Relaxed structures from a DFT study of an O vacancy near the interface of amorphous Al2O3 on amorphous InGaZnO4

They can include metastable forms and reference structures, such as a clean host or a free molecule. Learned potentials proposed many of the starting structures, and made any amorphous part.

A reaction's end (Al52Ga20HIn20O157Zn20, charge +1), relaxed in r2SCAN:
270
Lattice="11 0 0 0 11 0 0 0 25.6374" pbc="T T T"
Ga 8.342 3.744 0.252
O 7.504 9.405 0.345
O 0.278 9.896 0.296
In 2.556 3.91 0.494
Zn 6.863 0.206 0.592
Zn 3.563 0.46 0.71
In 3.806 7.596 0.783
O 9.057 5.309 0.994
O 1.514 7.652 1.006
O 5.782 3.045 1.129
Ga 5.612 4.924 1.063
In 0.022 6.134 1.108
In 9.39 9.06 1.131
O 3.858 5.414 1.246
O 3.087 2.162 1.631
O 9.035 2.65 1.576
Zn 10.952 2.884 1.627
O 0.411 0.988 1.738
O 3.4 9.72 1.71
Zn 1.526 9.47 1.839
O 5.701 0.267 2.186
O 0.943 4.445 2.166
Ga 5.828 2.023 2.602
O 6.431 5.505 2.624
O 9.761 7.462 2.553
O 8.895 10.48 2.669
Zn 8.421 5.8 2.809
H 5.523 7.105 2.847
Ga 10.494 0.268 3.123
Ga 2.944 2 3.437
O 4.982 7.667 3.447
Zn 8.879 2.903 3.48
O 0.521 9.678 3.512
In 4.503 9.978 3.483
O 1.308 6.731 3.653
O 7.186 2.037 3.843
O 4.682 2.7 3.898
Ga 1.449 4.86 3.927
Zn 5.187 4.812 3.993
Ga 10.902 7.892 3.959
O 3.039 0.354 4.212
O 9.258 4.623 4.189
Zn 3.169 7.056 4.225
O 1.716 2.969 4.346
O 10.05 1.482 4.434
In 7.837 0.117 4.503
O 3.331 5.136 4.509
O 6.153 9.891 4.756
Zn 1.77 10.083 4.991
O 3.208 8.772 5.066
O 8.043 7.017 5.19
In 6.253 7.923 5.273
Ga 5.832 2.449 5.515
O 6.254 4.275 5.533
Zn 0.155 2.768 5.604
O 0.889 4.811 5.809
O 10.858 8.017 5.759
O 9.056 10.141 5.875
In 8.325 5.035 5.97
O 6.988 1.214 6.252
In 2.845 3.92 6.275
O 4.968 6.749 6.34
O 4.234 2.236 6.551
Zn 0.405 6.396 6.724
O 1.072 10.624 6.744
In 8.972 8.224 6.782
Zn 2.837 0.833 7.033
In 10.04 0.442 7.143
O 1.54 2.435 7.139
O 9.793 2.556 7.105
In 3.757 8.227 7.065
O 9.553 6.198 7.433
O 4.235 10.311 7.352
Zn 5.659 5.275 7.466
O 6.974 8.703 7.569
O 1.808 7.538 7.672
In 6.425 10.816 7.694
O 7.473 4.434 7.806
Ga 0.921 9.168 7.886
O 3.961 4.417 7.981
O 8.412 0.31 8.512
In 8.034 2.514 8.48
O 10.201 8.911 8.505
Ga 4.374 2.666 8.553
O 6.027 1.858 8.71
In 0.271 3.064 8.742
Zn 8.603 5.491 9.047
O 3.338 1.096 9.1
O 10.92 0.977 9.242
O 4.2 8.28 9.152
O 5.917 6.052 9.324
Ga 3.927 10.18 9.275
O 1.979 9.685 9.366
O 9.471 3.799 9.632
In 6.323 8.112 9.568
Zn 2.234 7.593 9.706
O 5.769 10.325 9.816
Zn 1.623 0.5 9.98
O 1.644 3.9 10.019
Ga 9.982 7.939 10.12
O 8.299 7.109 10.163
O 4.479 3.397 10.392
Ga 4.679 5.252 10.399
O 0.458 6.933 10.43
In 9.358 0.219 10.48
Zn 6.044 1.286 10.581
O 7.934 1.756 10.666
O 3.172 6.349 10.822
Ga 2.828 2.999 11.192
O 9.747 9.361 11.301
O 2.09 1.38 11.592
In 1.182 5.326 11.64
In 9.138 3.073 11.692
O 3.406 9.345 11.801
Zn 7.457 6.387 11.964
Ga 4.232 7.487 11.992
O 5.913 8.429 12.01
O 5.401 5.892 12.061
O 5.179 1.182 12.259
O 10.959 3.655 12.304
O 10.078 1 12.412
O 8.105 4.68 12.446
Zn 5.027 10.282 12.406
O 2.774 4.163 12.591
Ga 0.861 1.236 12.927
Ga 9.793 8.938 13.111
O 8.305 7.772 13.244
Ga 2.275 9.114 13.28
Zn 4.316 4.838 13.445
O 0.529 8.282 13.414
O 3.216 7.361 13.495
O 0.519 5.624 13.649
Ga 5.95 2.003 13.675
O 7.815 2.197 13.727
Ga 6.689 8.441 13.815
O 1.494 10.753 13.828
O 5.865 3.806 13.996
Al 0.015 3.997 14.104
Al 7.708 4.102 14.067
O 6.263 10.203 14.077
O 0.701 2.342 14.351
O 9.491 10.007 14.572
Al 0.606 7.001 14.653
In 9.309 1.121 14.791
O 9.372 3.824 14.866
O 7.413 5.612 15.044
O 3.078 9.255 15.078
O 5.686 7.619 15.23
O 4.086 5.697 15.317
Al 3.603 7.522 15.307
O 5.316 1.458 15.367
O 10.169 7.284 15.62
Al 1.893 10.46 15.579
O 1.94 6.782 15.737
Al 6.177 10.944 15.681
O 3.019 3.382 15.751
Al 5.777 5.722 15.832
O 0.642 4.252 15.978
Al 2.416 5.041 16.038
Al 8.608 6.521 16.04
Al 1.34 2.505 16.062
Al 9.783 9.029 16.072
O 7.821 0.333 16.223
O 2.198 1 16.277
O 8.126 8.283 16.317
O 0.436 9.702 16.34
Al 4.555 2.772 16.372
O 10.464 1.888 16.531
Al 9.736 3.586 16.686
O 5.69 4.124 16.761
O 5.495 9.767 16.786
Al 6.464 8.231 16.931
O 8.016 2.843 17.247
O 8.889 5.175 17.191
O 3.914 7.678 17.263
O 6.609 6.401 17.371
Al 7.22 4.363 17.624
O 2.687 10.193 17.697
Al 7.859 1.181 17.775
O 2.467 5.201 17.809
Al 4.137 9.329 17.812
O 4.244 1.958 17.893
O 1.495 2.597 18.03
Al 2.591 1.071 18.12
Al 0.952 9.614 18.052
Al 2.671 6.875 18.282
O 10.284 3.545 18.496
O 1.328 7.971 18.528
O 10.134 9.122 18.502
O 6.434 0.562 18.621
Al 10.835 1.807 18.625
Al 1.132 4.31 18.655
O 6.692 8.509 18.705
O 0.812 0.223 18.823
O 9.266 0.847 18.775
O 0.102 5.763 18.902
Al 7.173 6.803 19.146
Al 9.425 5.075 19.207
Al 10.66 7.463 19.247
O 7.433 4.771 19.336
O 8.912 6.863 19.298
Al 5.065 1.546 19.441
O 4.501 9.374 19.593
Al 9.436 10.314 19.633
Al 6.334 9.993 19.765
O 3.293 0.925 19.861
O 3.426 6.721 19.879
O 1.886 4.231 20.332
O 5.914 6.408 20.347
O 0.408 1.94 20.437
O 5.93 2.843 20.431
O 7.948 10.167 20.478
Al 0.911 0.22 20.716
Al 4.795 7.785 20.65
Al 6.116 4.656 20.795
O 2.015 9.778 20.834
O 5.529 0.381 20.85
O 9.709 4.756 20.942
Al 3.697 10.501 20.896
Al 2.91 5.503 21.045
O 0.043 7.518 20.98
O 10.383 10.384 21.077
O 6.138 8.799 21.419
Al 1.268 3.012 21.472
O 4.345 4.635 21.689
Al 6.578 1.682 21.759
Al 10.981 5.831 21.811
Al 1.6 8.193 21.753
O 3.578 8.198 21.925
O 1.759 6.303 22.12
Al 7.544 9.606 22.106
O 8.227 2.373 22.213
O 7.131 4.882 22.335
Al 8.832 4.215 22.392
O 0.948 0.482 22.533
O 2.647 2.462 22.52
O 0.385 3.998 22.609
O 3.809 10.923 22.701
O 7.001 0.14 22.946
Al 4.105 3.371 22.911
Al 10.542 10.24 22.864
O 8.975 9.051 22.999
O 5.555 2.353 23.081
O 9.71 5.967 23.102
O 0.686 8.868 23.248
Al 2.426 0.838 23.31
Al 4.144 7.996 23.543
Al 5.329 10.877 23.62
Al 8.656 1.671 23.815
Al 6.545 5.763 23.767
O 5.015 6.525 23.824
Al 9.204 7.469 23.834
O 5.411 9.174 24.11
O 9.954 0.494 24.183
O 9.295 3.514 24.175
Al 0.092 3.896 24.308
O 7.519 7.145 24.36
O 2.802 8.222 24.611
O 4.075 3.476 24.683
O 2.148 0.497 24.98
Al 5.68 2.536 24.968
Al 1.032 8.429 24.974
O 5.141 0.76 25.148
O 7.468 1.907 25.128
O 6.68 4.572 25.12
O 1.02 5.102 25.169
O 0.563 2.543 25.327
O 10.252 7.688 25.251
Al 6.401 8.24 25.251
Al 0.442 0.714 25.529

A reaction's end (Al52Ga20HIn20O157Zn20, charge +1), relaxed in r2SCAN:
270
Lattice="11 0 0 0 11 0 0 0 25.6374" pbc="T T T"
Ga 5.388 5.814 0.183
O 0.219 9.977 0.212
In 2.48 3.961 0.427
O 7.497 9.372 0.354
Zn 6.848 0.205 0.603
Ga 7.953 3.657 0.622
Zn 3.583 0.586 0.689
O 3.777 5.539 1.049
O 8.826 5.264 1.125
In 10.833 6.13 1.117
O 6.105 3.16 1.155
In 3.315 7.617 1.226
O 1.228 7.791 1.157
In 9.395 9.109 1.155
O 3.118 2.29 1.599
Zn 10.898 2.932 1.612
O 3.284 9.817 1.575
O 0.416 0.993 1.736
O 9.024 2.602 1.721
Zn 1.407 9.869 1.809
O 5.619 0.309 2.162
O 0.863 4.51 2.173
H 6.099 6.268 2.322
Ga 5.841 2.071 2.563
O 9.685 7.499 2.601
O 8.842 10.547 2.63
Zn 8.525 5.842 3.009
O 4.457 7.762 3.043
Ga 10.412 0.358 3.147
O 6.461 5.853 3.129
Ga 2.905 2.067 3.399
In 4.38 9.948 3.417
O 0.445 9.761 3.523
Zn 8.842 2.848 3.632
O 1.234 6.77 3.696
O 7.147 1.971 3.867
O 4.659 2.721 3.856
Ga 1.378 4.906 3.941
Zn 5.066 4.718 4.039
Ga 10.87 7.975 3.978
O 2.956 0.379 4.07
O 1.686 3.024 4.33
O 9.295 4.57 4.291
Zn 3.051 7.139 4.335
O 10.088 1.495 4.534
O 3.264 5.194 4.518
O 6.134 9.564 4.473
In 7.649 10.966 4.453
In 6.138 7.525 4.571
Zn 1.71 10.186 5.004
O 3.119 8.871 5.141
O 8.003 6.994 5.226
Ga 5.776 2.399 5.515
O 6.248 4.211 5.535
Zn 0.127 2.868 5.628
O 0.853 4.87 5.83
O 10.78 8.084 5.781
O 8.964 10.149 5.833
In 8.329 5.033 6.046
O 6.751 0.989 6.143
O 5.033 6.808 6.182
In 2.796 3.986 6.299
O 4.154 2.28 6.529
Zn 0.373 6.479 6.738
O 1.011 10.704 6.749
In 8.835 8.254 6.787
In 9.964 0.506 7.028
In 3.914 8.309 7.023
Zn 2.774 0.884 7.092
O 1.487 2.502 7.143
O 9.723 2.631 7.101
Zn 5.648 5.368 7.428
O 4.229 10.387 7.396
O 9.531 6.237 7.464
O 1.858 7.597 7.616
O 7.433 4.474 7.849
O 7.038 8.799 7.843
Ga 0.909 9.193 7.841
In 6.404 10.834 7.819
O 3.966 4.478 7.965
O 8.406 0.403 8.484
Ga 4.359 2.713 8.517
O 10.196 8.929 8.488
In 8.034 2.578 8.553
O 6.022 1.913 8.671
In 0.244 3.099 8.758
O 3.291 1.182 9.095
Zn 8.58 5.534 9.075
O 4.216 8.316 9.134
O 10.884 1.035 9.248
O 5.901 6.091 9.31
O 1.961 9.728 9.343
Ga 3.874 10.21 9.3
Zn 2.259 7.582 9.623
O 9.462 3.84 9.664
In 6.32 8.13 9.69
Zn 1.576 0.531 9.965
O 1.659 3.913 10.007
O 5.65 10.441 9.96
Ga 9.999 7.952 10.089
O 8.326 7.1 10.23
O 4.498 3.404 10.374
Ga 4.688 5.264 10.387
O 0.482 6.949 10.402
In 9.343 0.233 10.457
Zn 5.973 1.437 10.594
O 7.907 1.77 10.688
O 3.179 6.364 10.797
Ga 2.836 2.989 11.172
O 9.745 9.378 11.281
O 2.086 1.377 11.586
In 1.204 5.34 11.619
In 9.15 3.063 11.712
O 3.405 9.337 11.795
Zn 7.49 6.367 11.985
Ga 4.218 7.49 11.983
O 5.917 8.433 11.977
O 5.408 5.902 12.056
O 5.135 1.234 12.285
O 10.972 3.669 12.289
Zn 5.062 10.316 12.273
O 10.07 1.017 12.426
O 8.093 4.651 12.46
O 2.799 4.169 12.56
Ga 0.866 1.236 12.927
Ga 9.797 8.929 13.079
O 8.3 7.773 13.247
Ga 2.284 9.118 13.273
Zn 4.327 4.84 13.434
O 0.533 8.275 13.398
O 3.222 7.355 13.496
O 0.572 5.611 13.648
Ga 5.931 2.007 13.702
O 7.798 2.187 13.756
Ga 6.682 8.45 13.798
O 1.48 10.744 13.829
O 5.862 3.812 14.028
Al 0.041 3.993 14.088
Al 7.713 4.08 14.082
O 6.254 10.206 14.055
O 0.767 2.367 14.335
O 9.494 9.995 14.542
Al 0.63 6.996 14.639
In 9.297 1.102 14.785
O 9.397 3.816 14.85
O 7.427 5.589 15.06
O 3.067 9.242 15.08
O 5.701 7.61 15.223
O 4.093 5.69 15.318
Al 3.609 7.514 15.307
O 5.321 1.446 15.392
O 10.18 7.266 15.59
Al 1.881 10.443 15.575
O 1.948 6.775 15.743
Al 6.176 10.922 15.671
O 3.029 3.372 15.767
Al 5.784 5.704 15.83
O 0.649 4.239 16.002
Al 2.427 5.034 16.04
Al 8.628 6.503 16.035
Al 9.786 9.009 16.021
Al 1.357 2.489 16.057
O 7.825 0.298 16.222
O 2.2 0.975 16.281
O 8.149 8.264 16.321
O 0.422 9.687 16.348
Al 4.56 2.758 16.39
O 10.48 1.867 16.5
Al 9.772 3.571 16.67
O 5.695 4.11 16.779
O 5.504 9.749 16.792
Al 6.483 8.218 16.926
O 8.037 2.816 17.217
O 8.915 5.159 17.189
O 3.933 7.66 17.265
O 6.626 6.391 17.371
Al 7.25 4.338 17.596
O 2.695 10.161 17.711
Al 7.875 1.158 17.768
O 2.491 5.193 17.812
Al 4.15 9.305 17.827
O 4.239 1.923 17.899
O 1.503 2.573 18.031
Al 2.588 1.035 18.119
Al 0.947 9.584 18.058
Al 2.691 6.866 18.287
O 10.294 3.517 18.493
O 1.336 7.943 18.526
O 6.451 0.537 18.628
Al 10.854 1.789 18.642
Al 1.155 4.293 18.642
O 10.156 9.096 18.562
O 6.734 8.499 18.703
O 0.832 0.201 18.827
O 9.284 0.829 18.773
O 0.117 5.736 18.916
Al 7.189 6.789 19.14
Al 9.45 5.043 19.214
O 7.445 4.718 19.313
O 8.925 6.818 19.339
Al 10.678 7.439 19.274
Al 5.063 1.506 19.431
O 4.527 9.331 19.618
Al 9.454 10.308 19.657
Al 6.358 9.966 19.759
O 3.281 0.884 19.874
O 3.433 6.742 19.896
O 1.937 4.215 20.304
O 5.917 6.375 20.323
O 0.443 1.923 20.45
O 5.903 2.785 20.422
O 7.957 10.171 20.501
Al 0.971 0.193 20.711
Al 6.106 4.594 20.699
Al 4.812 7.758 20.699
O 5.506 0.327 20.843
O 2.066 9.725 20.866
Al 3.735 10.479 20.92
O 9.765 4.679 20.957
Al 2.939 5.491 21.03
O 0.082 7.476 21
O 10.43 10.379 21.079
Al 1.345 2.994 21.456
O 6.177 8.735 21.453
O 4.378 4.636 21.675
Al 6.513 1.587 21.793
Al 0.059 5.771 21.836
Al 1.629 8.154 21.778
O 3.634 8.127 22.045
O 8.199 2.19 22.138
O 1.828 6.297 22.128
Al 7.56 9.589 22.118
Al 8.786 3.952 22.219
O 7.199 4.803 22.155
O 1.009 0.451 22.529
O 2.734 2.412 22.465
O 0.578 4.032 22.611
O 3.837 10.852 22.757
Al 4.135 3.376 22.906
Al 10.588 10.258 22.864
O 6.887 0.024 22.988
O 9.035 9.103 22.988
O 5.6 2.414 23.088
O 9.935 6.007 23.181
Al 2.475 0.838 23.307
O 0.717 8.845 23.29
Al 6.676 5.705 23.547
Al 9.309 7.501 23.749
Al 4.082 7.856 23.693
Al 5.301 10.727 23.744
Al 8.726 1.759 23.831
O 9.302 3.503 23.93
O 5.046 6.362 23.875
O 9.993 0.551 24.147
O 7.573 7.148 24.09
Al 10.991 4.035 24.243
O 5.323 9.028 24.332
O 4.056 3.5 24.684
O 2.762 8.028 24.81
O 6.615 4.527 24.9
O 2.135 0.615 24.984
Al 5.732 2.645 24.958
Al 0.961 8.429 25.038
O 5.168 0.808 25.148
O 7.524 1.912 25.134
O 0.918 5.197 25.198
Al 6.567 8.111 25.223
O 0.478 2.655 25.32
O 10.161 7.719 25.293
Al 0.406 0.811 25.464

A reaction's end (Al52Ga20HIn20O157Zn20, charge +1), relaxed in r2SCAN:
270
Lattice="11 0 0 0 11 0 0 0 25.6374" pbc="T T T"
O 7.589 9.47 0.227
Ga 8.377 3.724 0.319
O 0.271 9.924 0.251
In 2.568 3.944 0.486
Zn 6.912 0.217 0.659
Zn 3.556 0.526 0.684
H 5.679 7.563 0.75
O 9.032 5.293 1.113
In 3.558 7.561 1.074
O 1.403 7.725 1.125
In 9.418 9.075 1.093
O 5.79 3.081 1.187
Ga 5.672 4.972 1.159
O 3.914 5.46 1.165
In 10.986 6.135 1.161
O 3.081 2.205 1.63
O 9.099 2.62 1.622
O 3.354 9.781 1.585
Zn 0.006 2.872 1.675
O 0.421 0.948 1.768
Zn 1.476 9.676 1.844
O 0.99 4.452 2.153
O 5.765 0.214 2.277
O 9.694 7.504 2.54
Ga 5.816 1.998 2.622
O 8.847 10.529 2.563
O 6.409 5.514 2.802
Zn 8.504 5.778 2.977
O 4.405 7.669 3.04
Ga 10.42 0.275 3.156
Ga 2.871 1.999 3.432
Zn 8.878 2.798 3.541
O 0.456 9.694 3.515
In 4.353 9.864 3.462
O 1.143 6.691 3.666
O 7.198 1.965 3.823
O 4.631 2.643 3.904
Ga 1.377 4.845 3.96
Ga 10.809 7.933 3.963
O 2.95 0.32 4.111
Zn 5.064 4.663 4.057
O 1.648 2.972 4.343
O 9.37 4.488 4.254
Zn 2.966 7.085 4.258
In 6.099 7.323 4.332
In 7.521 10.875 4.286
O 3.253 5.147 4.535
O 6.108 9.382 4.452
O 10.109 1.418 4.554
O 7.983 6.845 4.993
Zn 1.683 10.136 5.031
O 3.067 8.798 5.105
Ga 5.726 2.355 5.549
O 6.243 4.149 5.532
Zn 0.117 2.881 5.643
O 8.857 10.069 5.685
O 10.716 8.055 5.752
O 0.864 4.865 5.86
O 6.65 0.871 6.024
In 8.327 4.937 5.982
O 5.09 6.764 6.112
In 2.79 4.001 6.359
O 4.127 2.28 6.569
Zn 0.341 6.484 6.737
In 8.762 8.197 6.683
O 0.933 10.694 6.734
In 9.865 0.495 6.781
In 3.948 8.261 6.95
Zn 2.743 0.873 7.101
O 9.709 2.617 7.065
O 1.485 2.495 7.162
O 4.193 10.354 7.337
Zn 5.667 5.363 7.405
O 9.455 6.22 7.381
O 1.831 7.608 7.584
O 7.432 4.431 7.814
O 7.03 8.752 7.793
In 6.415 10.791 7.758
Ga 0.874 9.206 7.864
O 3.994 4.478 7.998
O 8.443 0.39 8.381
In 8.057 2.553 8.546
Ga 4.376 2.692 8.538
O 10.161 8.88 8.464
O 6.042 1.876 8.636
In 0.244 3.058 8.78
Zn 8.547 5.521 9.034
O 3.317 1.143 9.095
O 4.218 8.28 9.072
Ga 3.879 10.173 9.239
O 10.931 1.045 9.337
O 5.93 6.075 9.293
O 1.962 9.713 9.339
Zn 2.263 7.545 9.572
O 9.458 3.833 9.655
In 6.323 8.12 9.666
O 5.679 10.387 9.873
Zn 1.622 0.508 10.017
O 1.668 3.905 10.011
Ga 9.994 7.926 10.072
O 8.322 7.078 10.216
In 9.374 0.192 10.4
O 4.512 3.394 10.38
Ga 4.695 5.26 10.36
O 0.481 6.922 10.374
Zn 6.008 1.342 10.555
O 7.935 1.715 10.651
O 3.192 6.366 10.779
Ga 2.851 3.003 11.187
O 9.75 9.356 11.267
O 2.133 1.385 11.622
In 1.191 5.33 11.611
In 9.15 3.025 11.712
O 3.408 9.342 11.789
O 5.419 5.904 12.035
Zn 7.505 6.357 11.975
Ga 4.223 7.489 11.97
O 5.915 8.444 11.977
O 5.182 1.214 12.26
O 10.977 3.64 12.296
Zn 5.038 10.308 12.329
O 10.073 0.994 12.436
O 8.119 4.644 12.455
O 2.802 4.191 12.57
Ga 0.867 1.25 12.921
Ga 9.802 8.941 13.076
O 8.308 7.778 13.241
Ga 2.288 9.121 13.271
Zn 4.342 4.859 13.432
O 0.541 8.282 13.394
O 3.239 7.365 13.494
O 0.538 5.619 13.63
Ga 5.953 2.014 13.68
O 7.82 2.196 13.739
Ga 6.69 8.451 13.793
O 1.494 10.755 13.824
O 5.876 3.817 14.017
Al 0.039 3.995 14.095
Al 7.726 4.093 14.082
O 6.263 10.208 14.063
O 0.742 2.353 14.354
Al 0.633 6.997 14.629
O 9.51 9.998 14.551
In 9.329 1.113 14.774
O 9.398 3.82 14.87
O 7.44 5.608 15.059
O 3.083 9.257 15.079
O 5.716 7.628 15.234
O 4.11 5.706 15.325
Al 3.62 7.529 15.308
O 5.334 1.463 15.376
O 10.196 7.276 15.598
Al 1.9 10.466 15.565
O 1.958 6.783 15.728
Al 6.193 10.943 15.671
O 3.044 3.388 15.768
Al 5.801 5.73 15.84
O 0.666 4.256 15.988
Al 2.44 5.049 16.048
Al 8.64 6.52 16.041
Al 9.813 9.02 16.034
Al 1.369 2.508 16.065
O 7.839 0.335 16.218
O 2.218 0.994 16.287
O 8.169 8.281 16.337
O 0.453 9.702 16.348
Al 4.584 2.78 16.381
O 10.491 1.888 16.534
Al 9.77 3.588 16.688
O 5.716 4.133 16.778
O 5.526 9.773 16.799
Al 6.503 8.241 16.938
O 8.92 5.182 17.205
O 8.044 2.849 17.258
O 3.94 7.684 17.278
O 6.632 6.414 17.387
Al 7.248 4.371 17.635
O 2.725 10.195 17.73
Al 7.891 1.182 17.771
O 2.495 5.214 17.824
Al 4.175 9.329 17.839
O 4.275 1.964 17.905
O 1.527 2.599 18.038
Al 2.622 1.07 18.125
Al 0.981 9.611 18.058
Al 2.711 6.882 18.309
O 10.318 3.549 18.501
O 1.363 7.971 18.546
O 10.179 9.122 18.545
O 6.469 0.574 18.64
Al 10.867 1.809 18.625
Al 1.162 4.313 18.665
O 6.731 8.525 18.72
O 0.847 0.223 18.831
O 9.298 0.848 18.776
O 0.134 5.766 18.936
Al 9.455 5.079 19.214
Al 7.202 6.816 19.16
O 8.943 6.865 19.325
Al 10.693 7.471 19.272
O 7.453 4.78 19.35
Al 5.099 1.564 19.452
O 4.543 9.377 19.634
Al 9.476 10.324 19.648
Al 6.372 10.009 19.778
O 3.323 0.941 19.879
O 3.457 6.744 19.918
O 1.919 4.237 20.349
O 0.444 1.941 20.439
O 5.954 6.43 20.383
O 5.951 2.859 20.462
O 7.984 10.188 20.497
Al 0.961 0.218 20.713
Al 4.83 7.8 20.718
Al 6.155 4.672 20.818
O 5.561 0.398 20.87
O 9.739 4.744 20.949
O 2.078 9.777 20.868
Al 3.748 10.534 20.917
O 0.087 7.519 21.008
Al 2.945 5.507 21.066
O 10.433 10.386 21.088
Al 1.299 3.009 21.481
O 6.176 8.819 21.475
O 4.386 4.664 21.729
Al 6.599 1.696 21.789
Al 0.027 5.815 21.803
Al 1.65 8.186 21.776
O 3.612 8.159 22.023
O 1.791 6.288 22.147
Al 7.594 9.633 22.121
O 8.254 2.379 22.241
Al 8.871 4.218 22.408
O 7.166 4.882 22.37
O 0.99 0.495 22.531
O 2.691 2.475 22.522
O 0.41 3.977 22.628
O 3.852 10.939 22.733
Al 4.143 3.382 22.931
Al 10.601 10.257 22.873
O 7.02 0.141 22.989
O 9.042 9.075 22.997
O 5.598 2.378 23.121
O 9.773 5.954 23.102
Al 2.46 0.859 23.311
O 0.761 8.876 23.282
Al 4.15 7.96 23.655
Al 5.356 10.876 23.678
Al 8.677 1.699 23.848
Al 6.605 5.755 23.814
Al 9.289 7.477 23.791
O 5.106 6.559 23.957
O 9.989 0.533 24.183
O 9.312 3.54 24.213
O 5.374 9.185 24.213
Al 0.106 3.929 24.328
O 7.614 7.149 24.304
O 4.093 3.48 24.702
O 2.835 8.116 24.775
O 2.145 0.536 24.973
Al 5.705 2.566 25.012
Al 1.039 8.424 25.02
O 5.182 0.788 25.198
O 7.496 1.944 25.176
O 6.724 4.61 25.207
O 1.02 5.148 25.193
O 10.284 7.673 25.245
Al 6.535 8.264 25.16
O 0.578 2.578 25.36
Al 0.437 0.748 25.518
